Relaxed surfaces of NbVO2Cl4 (P1)

Miller indices refer to the conventional cell with roughly a = 6.9 Å, b = 3.8 Å, c = 6.6 Å, alpha = 90.0°, beta = 104.7°, gamma = 73.9°. A slab's termination, or an adsorbate's site, needn't be the most stable one. Unless it was free, the lattice is the bulk crystal's, which may come from another functional.

A (100) slab (16 Cl, 4 Nb, 8 O and 4 V atoms), relaxed in r2SCAN with the first 8 atoms held:
32
Lattice="3.8563 0 0 0.0927 13.301 0 0 0 24.9032" pbc="T T F"
Cl 3.673 0.041 10.867
Cl 3.719 6.692 10.867
Cl 3.713 3.251 11.108
Cl 3.76 9.901 11.108
Cl 1.767 1.511 13.796
Cl 1.813 8.162 13.796
Cl 1.776 4.961 14.029
Cl 1.822 11.611 14.029
Cl 3.714 3.247 7.386
Cl 3.761 9.898 7.386
Cl 3.673 0.044 7.628
Cl 3.72 6.695 7.628
V 0.136 1.825 9.247
O 1.744 1.813 9.25
Nb 0.039 4.802 9.246
O 1.836 4.848 9.244
V 0.182 8.475 9.247
O 1.791 8.463 9.25
Nb 0.085 11.453 9.246
O 1.882 11.499 9.244
O 3.746 3.118 15.649
O 3.793 9.768 15.649
V 2.048 0.091 15.654
O 3.656 0.078 15.654
Nb 1.949 3.068 15.652
V 2.094 6.741 15.654
O 3.702 6.728 15.654
Nb 1.995 9.718 15.652
Cl 1.774 4.96 17.272
Cl 1.82 11.61 17.272
Cl 1.769 1.515 17.514
Cl 1.816 8.166 17.514

A (20-1) slab (16 Cl, 4 Nb, 8 O and 4 V atoms, net moment 2 μB), relaxed in r2SCAN with the first 14 atoms held:
32
Lattice="3.8563 0 0 -1.8527 13.2224 0 0 0 29.1623" pbc="T T F"
Cl 1.767 3.526 12.079
Cl 1.814 11.15 12.107
O -0.109 5.825 12.924
Nb 1.949 5.787 12.948
Cl 1.774 8.225 13.451
Cl 1.729 0.839 13.834
O -0.2 3.172 14.401
V 2.047 3.183 14.393
Cl 1.768 5.332 15.329
Cl -0.132 10.93 15.301
O 3.701 0.007 16.146
Nb 0.05 13.192 16.17
Cl 1.727 2.407 16.673
Cl -0.17 8.243 17.056
Cl 1.811 12.44 7.345
O 1.727 1.823 7.89
V 0.079 1.424 8.108
Cl 1.807 9.349 8.855
Nb 1.975 11.599 9.743
O -0.079 11.683 9.673
Cl 3.659 0.825 10.359
Cl 1.777 6.663 10.607
O -0.154 8.997 11.173
V 2.092 8.998 11.175
V 0.153 10.567 17.614
O 1.76 10.569 17.609
Cl -0.128 12.72 18.55
Cl -0.161 5.16 18.556
O 1.802 7.427 19.315
Nb 0.027 7.274 19.416
Cl -0.175 9.774 19.853
Cl -0.152 6.907 21.664

A (110) slab (32 Cl, 8 Nb, 16 O and 8 V atoms), relaxed in r2SCAN with the first 28 atoms held:
64
Lattice="6.9059 0 0 -3.592 12.8819 0 0 0 29.6225" pbc="T T F"
Cl -0.11 1.653 12.425
Cl 1.547 8.094 12.425
Cl 0.461 4.82 12.476
Cl 2.118 11.261 12.476
Nb 4.729 0.581 13.123
Nb -0.52 7.022 13.123
V 5.507 3.456 13.236
V 0.258 9.896 13.236
Cl 4.358 5.591 13.411
Cl -0.891 12.032 13.411
Cl 3.348 2.545 13.493
Cl -1.9 8.986 13.493
O 5.213 0.397 14.846
O 5.956 3.342 14.777
O -0.036 6.838 14.846
O 0.708 9.783 14.777
Cl 0.957 1.35 16.118
Cl 2.614 7.791 16.118
Cl 1.528 4.518 16.17
Cl 3.185 10.959 16.17
Nb 5.796 0.278 16.817
Nb 0.548 6.719 16.817
V -0.332 3.153 16.93
V 1.325 9.594 16.93
Cl 5.425 5.288 17.104
Cl 0.176 11.729 17.104
Cl 4.416 2.243 17.186
Cl -0.833 8.684 17.186
Cl 3.051 0.756 7.042
Cl 4.707 7.196 7.043
O 4.966 2.257 8.937
Cl -0.549 4.999 8.852
O -0.284 8.698 8.936
Cl 1.108 11.44 8.852
Nb 3.834 0.877 9.283
Nb -1.415 7.318 9.283
Cl 2.319 2.825 9.742
V 4.443 3.901 9.744
Cl 3.281 5.921 9.731
Cl 3.976 9.266 9.743
V -0.806 10.342 9.744
Cl -1.968 12.362 9.73
O 4.177 0.647 11.069
O -1.072 7.089 11.069
O 4.892 3.704 11.26
O -0.357 10.145 11.26
O 6.284 0.079 18.546
O 0.147 3.07 18.528
O 1.035 6.52 18.546
O 1.804 9.511 18.528
Cl 2.038 1.019 19.904
Cl 3.695 7.46 19.904
Cl 2.748 4.169 19.974
Cl -2.501 10.61 19.974
V 0.686 2.963 20.23
V 2.343 9.405 20.23
Nb 1.685 6.282 20.645
Nb 3.342 12.723 20.645
Cl 5.619 1.874 21.021
Cl -0.371 4.972 21.016
Cl 0.37 8.315 21.021
Cl 1.286 11.413 21.016
O 2.209 6.235 22.258
O -3.04 12.676 22.258
